Relaxed structures from a DFT study of these cases:
- bis(ethylcyclopentadienyl)ruthenium adsorbed on a full inhibitor layer of 1,2,4-triazole (bound by triazole + NH2* → C2H2N3* + NH3; 3.4 per nm²) on amorphous Si3N4 with 4.3 NH2 and 4.3 NH per nm²
- the reaction N-H* + Ru(EtCp)2 → N-Ru(EtCp)* + EtCpH (Ru(EtCp)2 = bis(ethylcyclopentadienyl)ruthenium) at a full inhibitor layer of 1,2,4-triazole (bound by triazole + NH2* → C2H2N3* + NH3; 3.4 per nm²) on amorphous Si3N4 with 4.3 NH2 and 4.3 NH per nm²
- the reaction [C2H2N3]* + Ru(EtCp)2 → EtCp* + [C2H2N3]Ru(EtCp) (Ru(EtCp)2 = bis(ethylcyclopentadienyl)ruthenium) at a full inhibitor layer of 1,2,4-triazole (bound by triazole + NH2* → C2H2N3* + NH3; 3.4 per nm²) on amorphous Si3N4 with 4.3 NH2 and 4.3 NH per nm²
- bis(ethylcyclopentadienyl)ruthenium adsorbed on a full inhibitor layer of 1,2,4-triazole (bound by triazole + NH2* → C2H2N3* + NH3; 3.4 per nm²), less one molecule per cell, on amorphous Si3N4 with 4.3 NH2 and 4.3 NH per nm²
- the reaction N-H* + Ru(EtCp)2 → N-Ru(EtCp)* + EtCpH (Ru(EtCp)2 = bis(ethylcyclopentadienyl)ruthenium) at a full inhibitor layer of 1,2,4-triazole (bound by triazole + NH2* → C2H2N3* + NH3; 3.4 per nm²), less one molecule per cell, on amorphous Si3N4 with 4.3 NH2 and 4.3 NH per nm²
- the reaction [C2H2N3]* + Ru(EtCp)2 → EtCp* + [C2H2N3]Ru(EtCp) (Ru(EtCp)2 = bis(ethylcyclopentadienyl)ruthenium) at a full inhibitor layer of 1,2,4-triazole (bound by triazole + NH2* → C2H2N3* + NH3; 3.4 per nm²), less one molecule per cell, on amorphous Si3N4 with 4.3 NH2 and 4.3 NH per nm²

They can include metastable forms and reference structures, such as a clean host or a free molecule. Learned potentials proposed many of the starting structures, and made any amorphous part.

A slab (C20H46N52RuSi31), relaxed in r2SCAN+rVV10 with the first 39 atoms held:
150
Lattice="10.7284 0 0 0.5929 10.8538 0 0 0 30" pbc="T T F"
H 2.188 4.547 6
H 5.754 2.33 6.18
H 10.494 4.261 6.169
H 3.997 7.335 6.398
H 6.981 8.052 6.417
H 3.483 2.948 6.589
H 6.258 10.457 6.727
H 5.228 4.859 6.786
Si 1.007 4.577 6.898
H 1.956 8.568 7.009
H 10.335 1.802 7.178
N 3.734 6.919 7.282
Si 5.192 1.868 7.478
N 3.711 2.662 7.536
N 8.811 6.255 7.483
H 2.967 10.382 7.474
N 5.474 0.144 7.553
H 8.732 0.884 7.606
H 11.187 8.916 7.608
N 0.959 6.191 7.706
Si 7.428 7.49 7.714
N 8.138 0.096 7.828
Si 4.791 5.75 7.882
Si 2.231 7.385 7.867
N 10.335 8.554 8.019
N 1.193 3.546 8.275
Si 10.277 6.88 8.401
N 3.258 10.443 8.433
Si 10.619 2.415 8.501
N 6.178 6.616 8.522
Si 6.697 0.455 8.707
N 6.376 2.136 8.839
Si 2.889 3.427 8.774
Si 9.291 9.658 8.783
Si 8.696 4.95 8.914
N 7.897 8.588 8.904
N 9.094 3.269 8.985
N 3.942 4.813 9.137
N 2.371 7.853 9.543
Si 2.264 0.798 9.614
N 0.543 1.136 9.551
Si 3.487 9.261 9.633
Si 7.5 3.023 9.845
N 9.799 5.958 9.784
N 7.272 4.735 9.888
N 3.059 2.274 10.017
N 4.981 8.633 10.026
Si 6.641 8.92 10.035
Si 6.423 6.193 10.211
N 7.097 10.534 10.341
N 9.64 10.539 10.309
Si 3.931 5.095 10.827
N 3.434 10.564 10.801
Si 10.529 0.263 10.884
Si 1.96 7.077 11.106
N 7.054 7.58 11.066
N 5.016 6.289 11.248
N 2.307 5.346 11.294
Si 10.026 5.754 11.443
N 7.795 2.446 11.462
Si 8.418 10.373 11.512
Si 3.654 2.455 11.641
N 4.628 3.797 11.615
Si 4.698 7.943 11.637
N 0.974 9.679 11.591
N 11.101 7.061 11.74
N 10.513 4.124 11.842
N 3.034 7.992 12.148
N 4.738 1.273 12.249
N 10.498 1.353 12.255
Si 9.424 2.76 12.31
Si 1.429 4.254 12.342
N 8.963 8.883 12.338
Si 4.385 10.707 12.251
Si 10.64 8.584 12.416
H 5.126 3.984 12.487
N 8.683 6.002 12.482
Si 7.962 7.522 12.471
Si 6.455 1.783 12.576
N 2.212 2.726 12.624
N 5.279 9.276 12.607
Si 2.138 9.364 12.841
N 7.376 0.387 12.922
Si 1.279 1.381 13.204
N 2.943 10.836 13.297
H 8.843 5.553 13.379
H 5.579 9.2 13.574
H 7.793 10.625 13.715
N 6.206 2.951 13.807
N 9.042 3.152 13.934
N 1.398 5.085 13.938
N 0.855 8.817 13.86
N 7.121 7.538 14.03
H 7.069 3.37 14.146
H 6.241 5.594 14.164
H 9.691 3.796 14.387
H 3.457 5.456 14.378
H 8.821 2.392 14.563
H 5.593 2.708 14.581
N 10.968 5.348 14.614
C 6.409 6.557 14.63
H 0.961 8.153 14.615
C 2.425 5.539 14.686
N 0.716 1.601 14.872
N 7.166 8.615 14.878
H 4.559 0.766 15.091
H 10.637 10.852 15.087
C 10.527 0.855 15.536
N 1.163 2.582 15.712
C 0.661 5.936 15.72
H 3.528 8.965 15.7
H 7.187 1.049 15.78
N 2.004 6.085 15.812
N 5.993 6.931 15.823
C 6.483 8.193 15.929
C 5.008 0.56 16.054
H 5.307 4.616 16.335
H 7.701 4.771 16.333
C 6.384 0.71 16.417
H 10.7 6.273 16.48
H 2.307 0.382 16.556
C 3.178 9.109 16.727
N 10.346 1.306 16.761
C 0.475 2.359 16.816
H 8.128 3.12 16.818
H 6.335 8.819 16.794
H 2.11 8.883 16.75
H 2.887 3.7 17.007
C 8.144 4.166 17.127
C 4.291 0.051 17.184
H 9.187 4.47 17.234
C 3.437 10.538 17.2
C 5.057 4.128 17.261
H 3.685 8.366 17.346
C 3.76 3.672 17.636
Ru 5.149 1.985 17.702
H 0.602 2.976 17.693
C 6.531 0.291 17.772
H 3.038 10.672 18.21
C 5.835 10.738 18.244
H 7.458 0.273 18.323
C 5.951 3.924 18.359
C 7.384 4.338 18.435
H 7.426 5.39 18.745
C 3.84 3.176 18.969
H 7.875 3.761 19.225
H 5.611 10.357 19.23
C 5.189 3.33 19.413
H 3.026 2.762 19.545
H 5.573 3.062 20.385

A slab (C6H28N52Si31), relaxed in r2SCAN+rVV10 with the first 39 atoms held:
117
Lattice="10.7284 0 0 0.5929 10.8538 0 0 0 25" pbc="T T F"
H 2.188 4.547 6
H 5.754 2.33 6.18
H 10.494 4.261 6.169
H 3.997 7.335 6.398
H 6.981 8.052 6.418
H 3.483 2.948 6.589
H 6.258 10.457 6.727
H 5.228 4.859 6.786
Si 1.007 4.577 6.898
H 1.956 8.568 7.009
H 10.335 1.802 7.179
N 3.734 6.919 7.282
Si 5.192 1.868 7.478
N 3.711 2.662 7.536
N 8.811 6.255 7.483
H 2.967 10.382 7.474
N 5.474 0.144 7.553
H 8.732 0.884 7.606
H 11.187 8.916 7.608
N 0.959 6.191 7.706
Si 7.428 7.49 7.714
N 8.138 0.096 7.828
Si 4.791 5.75 7.882
Si 2.231 7.385 7.867
N 10.335 8.554 8.019
N 1.193 3.546 8.275
Si 10.277 6.88 8.401
N 3.258 10.443 8.433
Si 10.619 2.415 8.501
N 6.178 6.616 8.522
Si 6.697 0.455 8.707
N 6.376 2.136 8.839
Si 2.889 3.427 8.774
Si 9.291 9.658 8.783
Si 8.696 4.95 8.914
N 7.897 8.588 8.904
N 9.094 3.269 8.985
N 3.942 4.813 9.137
N 2.371 7.853 9.543
Si 2.261 0.797 9.614
N 0.539 1.138 9.561
Si 3.487 9.261 9.63
Si 7.5 3.023 9.844
N 9.8 5.958 9.788
N 7.273 4.736 9.889
N 3.067 2.269 10.006
N 4.982 8.63 10.018
Si 6.641 8.919 10.037
Si 6.426 6.195 10.212
N 7.1 10.532 10.342
N 9.642 10.527 10.318
Si 3.931 5.101 10.825
N 3.429 10.562 10.798
Si 10.527 0.263 10.897
Si 1.956 7.083 11.109
N 7.065 7.579 11.069
N 5.018 6.293 11.249
N 2.307 5.352 11.295
Si 10.023 5.757 11.45
N 7.792 2.445 11.46
Si 8.418 10.362 11.516
Si 3.662 2.456 11.625
N 4.637 3.8 11.603
Si 4.693 7.948 11.632
N 0.969 9.679 11.607
N 11.097 7.065 11.748
N 10.509 4.125 11.852
N 3.033 7.996 12.149
N 4.742 1.272 12.229
Si 4.386 10.709 12.244
N 10.499 1.354 12.275
Si 9.42 2.76 12.318
Si 1.433 4.254 12.339
Si 10.637 8.585 12.439
N 8.954 8.88 12.374
H 5.123 3.997 12.476
N 8.686 6.006 12.499
Si 7.949 7.519 12.492
Si 6.453 1.776 12.564
N 2.22 2.727 12.593
N 5.282 9.281 12.587
N 7.381 0.389 12.918
Si 2.139 9.368 12.851
Si 1.298 1.389 13.2
N 2.953 10.836 13.295
H 8.824 5.526 13.382
H 5.627 9.216 13.542
H 7.803 10.641 13.718
N 6.18 2.902 13.825
N 9.011 3.146 13.939
N 1.41 5.079 13.937
N 0.861 8.82 13.877
N 7.059 7.479 14.036
H 6.367 5.456 14.092
H 7.01 3.296 14.253
H 3.438 5.674 14.279
H 9.685 3.768 14.392
H 5.444 2.695 14.487
H 8.81 2.367 14.551
C 2.42 5.635 14.639
C 6.395 6.426 14.57
H 0.967 8.169 14.643
N 10.995 5.213 14.677
N 0.84 1.683 14.879
N 6.902 8.548 14.883
H 9.947 0.337 15.228
C 10.629 1.069 15.637
N 1.582 2.502 15.69
N 5.818 6.744 15.711
C 0.68 5.834 15.768
N 2.001 6.127 15.79
C 6.155 8.05 15.856
H 10.73 6.08 16.571
H 5.849 8.652 16.698
N 10.692 1.469 16.889
C 1.009 2.341 16.866
H 1.357 2.874 17.738

A slab (C6H28N52Si31), relaxed in r2SCAN+rVV10 with the first 39 atoms held:
117
Lattice="10.7284 0 0 0.5929 10.8538 0 0 0 25" pbc="T T F"
H 2.188 4.547 6
H 5.754 2.33 6.18
H 10.494 4.261 6.169
H 3.997 7.335 6.398
H 6.981 8.052 6.418
H 3.483 2.948 6.589
H 6.258 10.457 6.727
H 5.228 4.859 6.786
Si 1.007 4.577 6.898
H 1.956 8.568 7.009
H 10.335 1.802 7.179
N 3.734 6.919 7.282
Si 5.192 1.868 7.478
N 3.711 2.662 7.536
N 8.811 6.255 7.483
H 2.967 10.382 7.474
N 5.474 0.144 7.553
H 8.732 0.884 7.606
H 11.187 8.916 7.608
N 0.959 6.191 7.706
Si 7.428 7.49 7.714
N 8.138 0.096 7.828
Si 4.791 5.75 7.882
Si 2.231 7.385 7.867
N 10.335 8.554 8.019
N 1.193 3.546 8.275
Si 10.277 6.88 8.401
N 3.258 10.443 8.433
Si 10.619 2.415 8.501
N 6.178 6.616 8.522
Si 6.697 0.455 8.707
N 6.376 2.136 8.839
Si 2.889 3.427 8.774
Si 9.291 9.658 8.783
Si 8.696 4.95 8.914
N 7.897 8.588 8.904
N 9.094 3.269 8.985
N 3.942 4.813 9.137
N 2.371 7.853 9.543
Si 2.258 0.799 9.612
N 0.536 1.143 9.569
Si 3.484 9.263 9.639
Si 7.499 3.026 9.844
N 9.802 5.957 9.789
N 7.272 4.738 9.889
N 3.076 2.265 9.996
N 4.981 8.652 10.05
Si 6.639 8.919 10.037
Si 6.418 6.195 10.212
N 7.102 10.53 10.346
N 9.643 10.521 10.321
Si 3.926 5.1 10.817
N 3.415 10.568 10.804
Si 10.524 0.266 10.906
Si 1.959 7.081 11.107
N 7.044 7.584 11.084
N 5.001 6.297 11.214
N 2.302 5.349 11.279
N 7.792 2.453 11.463
Si 10.026 5.757 11.455
Si 8.419 10.352 11.517
Si 3.67 2.453 11.614
N 4.635 3.803 11.602
N 0.962 9.682 11.62
N 11.099 7.065 11.746
Si 4.7 7.937 11.659
N 10.515 4.124 11.851
N 4.745 1.267 12.221
N 3.028 7.994 12.155
Si 4.379 10.71 12.245
N 10.489 1.356 12.29
Si 9.418 2.77 12.32
Si 1.44 4.241 12.318
Si 10.636 8.577 12.441
N 8.952 8.871 12.387
H 5.112 4.02 12.475
N 8.702 6.018 12.505
Si 7.934 7.509 12.5
Si 6.45 1.785 12.561
N 2.219 2.71 12.563
N 5.273 9.282 12.634
N 7.391 0.401 12.91
Si 2.134 9.363 12.858
Si 1.299 1.39 13.199
H 8.615 5.37 13.281
N 2.949 10.831 13.304
H 5.301 9.128 13.636
H 7.807 10.67 13.716
N 6.164 2.88 13.831
N 9.003 3.236 13.916
N 1.502 5.055 13.917
N 0.855 8.808 13.886
H 3.539 5.696 14.034
N 7.073 7.569 14.058
H 6.888 3.481 14.192
N 5.885 6.919 14.27
H 5.373 2.759 14.444
H 9.726 3.782 14.391
H 8.635 2.535 14.542
C 2.572 5.619 14.512
H 0.972 8.133 14.631
N 0.446 5.138 14.78
N 0.881 1.733 14.876
C 7.41 8.205 15.203
H 9.849 0.594 15.272
H 8.323 8.775 15.3
C 5.596 7.222 15.528
C 10.645 1.207 15.668
N 1.775 2.401 15.675
N 2.272 6.075 15.715
C 0.96 5.749 15.832
H 4.689 6.871 16.004
N 6.508 8.013 16.145
H 0.369 5.963 16.71
N 0.108 1.522 16.93
C 1.257 2.252 16.877
H 1.722 2.685 17.748

A slab (C20H46N52RuSi31), relaxed in r2SCAN+rVV10 with the first 39 atoms held:
150
Lattice="10.7284 0 0 0.5929 10.8538 0 0 0 30" pbc="T T F"
H 2.188 4.547 6
H 5.754 2.33 6.18
H 10.494 4.261 6.169
H 3.997 7.335 6.398
H 6.981 8.052 6.417
H 3.483 2.948 6.589
H 6.258 10.457 6.727
H 5.228 4.859 6.786
Si 1.007 4.577 6.898
H 1.956 8.568 7.009
H 10.335 1.802 7.178
N 3.734 6.919 7.282
Si 5.192 1.868 7.478
N 3.711 2.662 7.536
N 8.811 6.255 7.483
H 2.967 10.382 7.474
N 5.474 0.144 7.553
H 8.732 0.884 7.606
H 11.187 8.916 7.608
N 0.959 6.191 7.706
Si 7.428 7.49 7.714
N 8.138 0.096 7.828
Si 4.791 5.75 7.882
Si 2.231 7.385 7.867
N 10.335 8.554 8.019
N 1.193 3.546 8.275
Si 10.277 6.88 8.401
N 3.258 10.443 8.433
Si 10.619 2.415 8.501
N 6.178 6.616 8.522
Si 6.697 0.455 8.707
N 6.376 2.136 8.839
Si 2.889 3.427 8.774
Si 9.291 9.658 8.783
Si 8.696 4.95 8.914
N 7.897 8.588 8.904
N 9.094 3.269 8.985
N 3.942 4.813 9.137
N 2.371 7.853 9.543
Si 2.259 0.802 9.618
N 0.536 1.147 9.57
Si 3.485 9.262 9.638
N 9.803 5.961 9.777
Si 7.493 3.021 9.867
N 7.272 4.738 9.889
N 3.064 2.282 10.024
N 4.977 8.639 10.041
Si 6.631 8.92 10.027
Si 6.419 6.192 10.209
N 7.09 10.528 10.331
N 9.632 10.533 10.32
Si 3.936 5.094 10.816
N 3.423 10.568 10.801
Si 10.508 0.291 10.908
Si 1.976 7.078 11.096
N 7.024 7.589 11.088
N 5.01 6.286 11.223
N 2.32 5.351 11.275
Si 10.053 5.763 11.432
N 7.777 2.472 11.5
Si 8.399 10.339 11.503
N 4.635 3.807 11.648
N 0.956 9.702 11.6
Si 3.661 2.453 11.653
N 0.388 7.076 11.717
Si 4.72 7.936 11.661
N 10.557 4.133 11.796
N 3.04 7.995 12.142
N 4.74 1.276 12.24
Si 4.39 10.72 12.238
N 10.477 1.387 12.294
Si 9.415 2.824 12.309
Si 1.444 4.268 12.324
Si 10.639 8.581 12.412
N 8.954 8.849 12.364
H 5.041 4.099 12.528
N 8.734 6.008 12.477
Si 7.95 7.48 12.477
N 2.202 2.73 12.623
N 5.284 9.298 12.615
Si 6.468 1.773 12.699
Si 2.138 9.361 12.816
N 7.354 0.333 12.896
Si 1.273 1.38 13.215
H 8.647 5.286 13.201
N 2.935 10.826 13.288
H 5.363 9.143 13.613
H 7.854 10.616 13.722
N 9.022 3.417 13.841
N 1.506 5.198 13.884
N 0.865 8.802 13.858
H 3.584 5.696 13.987
N 7.093 7.42 14.062
N 6.414 2.608 14.157
H 6.324 3.614 14.165
N 5.779 7.081 14.24
H 8.179 3.068 14.297
H 4.198 3.241 14.32
H 9.764 3.742 14.45
C 2.611 5.72 14.455
H 0.997 8.073 14.546
N 0.448 5.448 14.71
H 8.781 1.148 14.837
N 0.917 1.514 14.966
H 3.706 0.736 15.104
C 3.908 3.014 15.338
C 7.662 7.512 15.282
H 8.712 7.737 15.414
H 2.877 3.356 15.485
N 0.709 2.705 15.597
N 2.342 6.278 15.623
C 5.647 7.036 15.557
C 4.091 1.557 15.69
C 1.001 6.076 15.729
H 1.762 10.367 15.676
C 8.316 1.09 15.808
H 7.95 9.923 15.762
C 1.013 0.55 15.92
H 4.688 6.833 16.017
Ru 6.226 1.838 16.192
N 6.787 7.289 16.248
C 7.536 0.003 16.269
C 4.849 3.571 16.378
H 5.189 4.597 16.411
H 0.417 6.41 16.575
H 8.875 3.045 16.744
C 8.346 2.11 16.801
C 0.705 2.377 16.874
N 0.879 1.055 17.128
C 4.311 1.473 17.085
C 4.771 2.758 17.535
C 7.07 0.324 17.58
H 0.575 3.12 17.646
H 4.155 0.607 17.712
C 7.577 1.628 17.897
H 6.256 9.623 17.939
H 8.5 8.707 18.464
C 6.964 10.235 18.503
H 6.81 4.323 18.601
H 5.355 5.303 18.655
H 7.426 2.141 18.834
C 4.989 3.185 18.951
C 5.846 4.437 19.1
C 7.972 9.317 19.199
H 6.395 10.795 19.25
H 3.994 3.38 19.372
H 5.393 2.356 19.539
H 8.711 9.895 19.756
H 7.464 8.643 19.89
H 6.026 4.66 20.151

A slab (C13H36N52RuSi31), relaxed in r2SCAN+rVV10 with the first 39 atoms held:
133
Lattice="10.7284 0 0 0.5929 10.8538 0 0 0 30" pbc="T T F"
H 2.188 4.547 6
H 5.754 2.33 6.18
H 10.494 4.261 6.169
H 3.997 7.335 6.398
H 6.981 8.052 6.417
H 3.483 2.948 6.589
H 6.258 10.457 6.727
H 5.228 4.859 6.786
Si 1.007 4.577 6.898
H 1.956 8.568 7.009
H 10.335 1.802 7.178
N 3.734 6.919 7.282
Si 5.192 1.868 7.478
N 3.711 2.662 7.536
N 8.811 6.255 7.483
H 2.967 10.382 7.474
N 5.474 0.144 7.553
H 8.732 0.884 7.606
H 11.187 8.916 7.608
N 0.959 6.191 7.706
Si 7.428 7.49 7.714
N 8.138 0.096 7.828
Si 4.791 5.75 7.882
Si 2.231 7.385 7.867
N 10.335 8.554 8.019
N 1.193 3.546 8.275
Si 10.277 6.88 8.401
N 3.258 10.443 8.433
Si 10.619 2.415 8.501
N 6.178 6.616 8.522
Si 6.697 0.455 8.707
N 6.376 2.136 8.839
Si 2.889 3.427 8.774
Si 9.291 9.658 8.783
Si 8.696 4.95 8.914
N 7.897 8.588 8.904
N 9.094 3.269 8.985
N 3.942 4.813 9.137
N 2.371 7.853 9.543
Si 2.265 0.797 9.62
N 0.54 1.133 9.551
Si 3.488 9.263 9.642
Si 7.506 3.03 9.826
N 9.8 5.957 9.783
N 7.269 4.739 9.881
N 3.066 2.272 10.027
N 4.977 8.638 10.049
Si 6.631 8.922 10.035
Si 6.411 6.193 10.21
N 7.087 10.538 10.348
N 9.637 10.518 10.31
Si 3.925 5.088 10.821
N 3.439 10.572 10.81
Si 10.52 0.264 10.883
Si 1.961 7.075 11.1
N 7.027 7.588 11.086
N 4.999 6.286 11.215
N 2.299 5.344 11.277
N 7.832 2.46 11.424
Si 10.022 5.759 11.445
Si 8.417 10.36 11.508
N 4.618 3.79 11.617
N 0.948 9.676 11.598
Si 3.634 2.458 11.67
N 11.097 7.063 11.728
Si 4.704 7.927 11.671
N 10.516 4.134 11.842
N 10.488 1.363 12.244
N 3.025 7.99 12.153
Si 9.427 2.775 12.292
Si 1.426 4.266 12.337
Si 4.354 10.704 12.295
N 4.699 1.285 12.393
Si 10.621 8.57 12.414
N 8.938 8.872 12.378
H 5.098 3.985 12.5
N 8.693 6.018 12.484
Si 7.924 7.508 12.492
Si 6.516 1.844 12.554
N 2.19 2.731 12.633
N 5.271 9.286 12.63
Si 2.112 9.349 12.837
N 7.435 0.437 12.887
Si 1.254 1.385 13.206
H 8.627 5.381 13.271
N 2.883 10.831 13.288
H 5.413 9.147 13.623
H 7.826 10.738 13.711
N 6.104 2.901 13.806
N 9.021 3.225 13.895
N 1.476 5.103 13.926
N 0.836 8.786 13.867
N 7.078 7.49 14.068
H 6.842 3.448 14.231
H 3.582 5.275 14.24
N 5.822 6.963 14.233
H 9.714 3.798 14.372
H 8.656 2.526 14.529
C 2.582 5.436 14.62
H 0.961 8.061 14.562
N 0.385 5.436 14.675
Ru 4.971 1.604 14.81
N 0.643 1.608 14.864
H 10.672 10.77 15.035
C 7.631 7.635 15.295
H 3.983 9.127 15.335
H 8.63 8.022 15.438
C 10.431 0.841 15.469
C 5.709 6.856 15.548
N 0.885 2.694 15.656
C 0.92 5.946 15.771
N 2.277 5.978 15.785
H 6.612 9.971 15.891
H 2.69 10.183 15.875
H 4.798 6.502 16.014
C 5.471 0.016 16.138
C 3.684 9.817 16.135
C 4.046 0.108 16.224
N 6.802 7.254 16.246
C 6.054 1.265 16.56
C 3.745 1.443 16.59
N 10.051 1.369 16.617
H 11.037 6.303 16.587
H 7.113 1.472 16.65
H 2.755 1.86 16.691
C 10.804 2.499 16.681
C 4.976 2.162 16.825
H 5.059 3.188 17.151
H 2.973 8.188 17.379
H 10.761 3.196 17.505
C 3.636 9.051 17.46
H 4.629 8.693 17.738
H 3.276 9.698 18.262
